Relaxed structures: I-42d ZnSnP2(110) on P-43m Cu3NbSe4(110)

2 cells of ZnSnP2(110) on 2 of Cu3NbSe4(110), with [1-10] along [1-10]; the film is strained by −0.1% and −0.4% in the plane and +0.3% along its normal. The learned potential PET-MAD placed the film on the substrate, for up to three pairs of terminations. DFT then relaxed up to 6 Å on each side of the interface, with the rest of the substrate held and the rest of the film rigid, and the same atoms of each slab alone.

The interface (36 Cu, 12 Nb, 48 P, 48 Se, 24 Sn and 24 Zn atoms), relaxed in r2SCAN+rVV10:
192
Lattice="0 7.9511 0 -11.2445 0 0 0 0 61.44" pbc="T T F"
Se -6.949 0.237 6.689
Se -1.327 0.237 6.689
Cu -8.191 2.118 7.183
Cu -2.569 2.118 7.183
Cu -11.239 0.035 8.707
Cu -5.616 0.035 8.707
Se -9.848 5.998 8.66
Se -4.226 5.998 8.66
Nb -8.432 7.944 8.659
Nb -2.81 7.944 8.659
Se -9.861 2.058 8.798
Se -4.239 2.058 8.798
Cu -8.393 1.959 10.719
Cu -2.77 1.959 10.719
Se -7.019 3.978 10.675
Se -1.397 3.978 10.675
Cu -8.485 5.951 10.656
Cu -2.863 5.951 10.656
Se -7.037 7.911 10.673
Se -1.414 7.911 10.673
Se -9.848 1.975 12.671
Se -4.226 1.975 12.671
Nb -8.433 3.976 12.671
Cu -5.622 3.976 12.671
Nb -2.811 3.976 12.671
Cu 0 3.976 12.671
Se -9.848 5.976 12.671
Se -4.226 5.976 12.671
Se -7.019 0 14.646
Se -1.397 0 14.646
Cu -8.433 1.988 14.659
Cu -2.811 1.988 14.659
Se -7.019 3.976 14.671
Se -1.397 3.976 14.671
Cu -8.433 5.963 14.659
Cu -2.811 5.963 14.659
Nb -8.433 0 16.646
Cu -5.622 0 16.646
Nb -2.811 0 16.646
Cu 0 0 16.646
Se -9.848 2 16.646
Se -4.226 2 16.646
Se -9.848 5.951 16.646
Se -4.226 5.951 16.646
Se -7.019 0 18.647
Se -1.397 0 18.647
Cu -8.433 1.988 18.634
Cu -2.811 1.988 18.634
Se -7.019 3.976 18.622
Se -1.397 3.976 18.622
Cu -8.433 5.963 18.634
Cu -2.811 5.963 18.634
Se -9.848 1.975 20.622
Se -4.226 1.975 20.622
Nb -8.433 3.976 20.622
Cu -5.622 3.976 20.622
Nb -2.811 3.976 20.622
Cu 0 3.976 20.622
Se -9.848 5.976 20.622
Se -4.226 5.976 20.622
Se -7.019 0 22.597
Se -1.397 0 22.597
Cu -8.433 1.988 22.61
Cu -2.811 1.988 22.61
Se -7.019 3.976 22.622
Se -1.397 3.976 22.622
Cu -8.433 5.963 22.61
Cu -2.811 5.963 22.61
Nb -8.433 0 24.598
Cu -5.622 0 24.598
Nb -2.811 0 24.598
Cu 0 0 24.598
Se -9.848 2 24.598
Se -4.226 2 24.598
Se -9.848 5.951 24.598
Se -4.226 5.951 24.598
Se -7.021 0.001 26.595
Se -1.391 0.007 26.593
Cu -8.444 1.997 26.581
Cu -2.817 2.001 26.568
Se -6.999 3.968 26.55
Se -1.367 3.964 26.553
Cu -8.408 5.94 26.571
Cu -2.767 5.944 26.567
Se -4.192 2.025 28.545
Cu -11.19 3.978 28.534
Cu -5.576 4.012 28.526
Se -9.795 2.006 28.582
Nb -8.378 3.963 28.581
Nb -2.768 3.958 28.558
Se -9.819 5.97 28.555
Se -4.174 5.985 28.553
Se -6.956 4.112 30.564
Se -1.368 4.066 30.576
Cu -8.706 5.713 30.652
Cu -3.088 5.712 30.66
P -9.679 2.101 32.339
P -3.999 2.285 32.308
P -4.225 6.102 32.487
P -9.732 6.312 32.497
Zn -5.433 4.054 32.782
Sn -10.986 4.191 32.771
Sn -5.302 0.374 32.932
Zn -10.95 0.257 32.958
Zn -2.915 2.188 34.446
P -1.439 0.315 34.488
Sn -8.449 2.191 34.528
P -7.036 4.269 34.472
Zn -8.47 6.147 34.489
P -1.419 4.029 34.634
Sn -2.774 6.138 34.554
P -7.059 0.095 34.664
P -4.219 2.105 36.447
P -9.844 6.074 36.445
Zn -5.614 0.198 36.574
Sn -0.005 0.209 36.564
P -9.833 2.28 36.64
Sn -5.633 4.179 36.556
Zn -0.009 4.166 36.56
P -4.207 6.25 36.632
P -7.037 0.284 38.459
Zn -8.447 2.184 38.547
Sn -2.826 2.188 38.547
P -1.415 4.26 38.459
Sn -8.449 6.164 38.547
Zn -2.825 6.16 38.547
P -1.418 0.111 38.634
P -7.04 4.086 38.634
Sn -5.638 0.2 40.544
Zn -0.012 0.198 40.543
P -9.85 2.098 40.457
Zn -5.634 4.173 40.543
Sn -0.015 4.175 40.544
P -4.228 6.073 40.457
P -4.227 2.273 40.63
P -9.849 6.248 40.63
P -1.415 0.284 42.453
Sn -8.449 2.188 42.541
Zn -2.825 2.184 42.541
P -7.037 4.26 42.453
Zn -8.447 6.16 42.541
Sn -2.826 6.164 42.541
P -7.04 0.111 42.628
P -1.418 4.086 42.628
Zn -5.634 0.198 44.537
Sn -0.015 0.2 44.538
P -4.228 2.098 44.451
Sn -5.638 4.175 44.538
Zn -0.012 4.173 44.537
P -9.85 6.073 44.451
P -9.849 2.273 44.624
P -4.227 6.248 44.624
P -7.037 0.284 46.447
P -1.415 4.26 46.447
Zn -8.447 2.184 46.535
Sn -2.826 2.188 46.535
Sn -8.449 6.164 46.535
Zn -2.825 6.16 46.535
P -1.418 0.111 46.622
P -7.04 4.086 46.622
P -9.85 2.098 48.445
P -4.228 6.073 48.445
Sn -5.638 0.2 48.532
Zn -0.012 0.198 48.531
Zn -5.634 4.173 48.531
Sn -0.015 4.175 48.532
P -4.227 2.273 48.618
P -9.849 6.248 48.618
P -1.399 0.282 50.433
P -7.021 4.258 50.433
Sn -8.445 2.191 50.517
Zn -2.811 2.18 50.509
Zn -8.434 6.156 50.509
Sn -2.823 6.167 50.517
P -7.022 0.115 50.638
P -1.399 4.09 50.638
P -4.245 2.067 52.427
P -9.867 6.042 52.427
Sn -11.237 0.189 52.539
Sn -5.615 4.165 52.539
P -9.856 2.284 52.598
P -4.234 6.26 52.598
Zn -5.696 0.193 52.658
Zn -0.074 4.168 52.658
Zn -8.079 2.127 54.106
Sn -2.448 2.271 54.13
Zn -2.456 6.102 54.106
Sn -8.07 6.247 54.13
P -1.295 0.144 54.694
P -6.917 4.12 54.694
P -6.856 0.279 54.758
P -1.234 4.255 54.758

The strained slab of I-42d ZnSnP2(110) alone (48 P, 24 Sn and 24 Zn atoms), relaxed in r2SCAN+rVV10:
96
Lattice="0 7.9511 0 -11.2445 0 0 0 0 35.84" pbc="T T F"
P -4.025 2.286 6.695
P -9.648 6.262 6.695
P -9.706 2.117 6.758
P -4.083 6.092 6.758
Sn -5.219 0.285 7.34
Sn -10.842 4.261 7.341
Zn -10.861 0.15 7.383
Zn -5.239 4.125 7.383
Zn -2.885 2.169 8.811
Zn -8.508 6.145 8.81
P -1.404 0.307 8.862
Sn -8.401 2.177 8.909
P -7.027 4.282 8.861
Sn -2.779 6.152 8.909
P -7.046 0.063 9.023
P -1.424 4.038 9.023
P -4.206 2.098 10.821
P -9.829 6.074 10.821
Sn -11.238 0.206 10.946
Zn -5.611 0.186 10.948
Zn -11.233 4.162 10.948
Sn -5.615 4.182 10.946
P -9.811 2.274 11.014
P -4.189 6.25 11.013
P -7.023 0.279 12.839
P -1.401 4.255 12.839
Zn -8.433 2.179 12.927
Sn -2.813 2.183 12.927
Sn -8.435 6.159 12.927
Zn -2.811 6.155 12.927
P -1.405 0.105 13.014
P -7.027 4.081 13.014
P -9.836 2.092 14.837
P -4.214 6.068 14.837
Zn -11.243 0.192 14.923
Sn -5.624 0.194 14.924
Zn -5.621 4.168 14.923
Sn -0.002 4.17 14.924
P -4.214 2.267 15.01
P -9.836 6.243 15.01
P -1.401 0.279 16.833
P -7.023 4.255 16.833
Sn -8.435 2.183 16.921
Zn -2.811 2.179 16.921
Zn -8.433 6.155 16.921
Sn -2.813 6.159 16.921
P -7.027 0.105 17.008
P -1.405 4.081 17.008
P -4.214 2.092 18.831
P -9.836 6.068 18.831
Zn -5.621 0.192 18.917
Sn -0.002 0.194 18.918
Zn -11.243 4.168 18.917
Sn -5.624 4.17 18.918
P -9.836 2.267 19.004
P -4.214 6.243 19.004
P -7.023 0.279 20.827
P -1.401 4.255 20.827
Zn -8.433 2.179 20.915
Sn -2.813 2.183 20.915
Sn -8.435 6.159 20.915
Zn -2.811 6.155 20.915
P -1.405 0.105 21.002
P -7.027 4.081 21.002
P -9.836 2.092 22.825
P -4.214 6.068 22.825
Zn -11.243 0.192 22.911
Sn -5.624 0.194 22.912
Zn -5.621 4.168 22.911
Sn -0.002 4.17 22.912
P -4.214 2.267 22.998
P -9.836 6.243 22.998
P -1.386 0.277 24.813
P -7.008 4.252 24.813
Sn -8.432 2.186 24.897
Zn -2.798 2.175 24.889
Zn -8.42 6.151 24.889
Sn -2.81 6.161 24.897
P -7.008 0.109 25.018
P -1.386 4.085 25.018
P -4.232 2.061 26.807
P -9.854 6.037 26.807
Sn -11.224 0.184 26.919
Sn -5.602 4.159 26.919
Zn -5.683 0.187 27.038
P -9.842 2.279 26.978
Zn -0.06 4.163 27.038
P -4.22 6.254 26.978
Zn -8.065 2.121 28.486
Sn -2.435 2.266 28.51
Zn -2.443 6.097 28.486
Sn -8.057 6.241 28.51
P -1.281 0.139 29.074
P -6.842 0.274 29.138
P -6.904 4.114 29.074
P -1.22 4.249 29.138
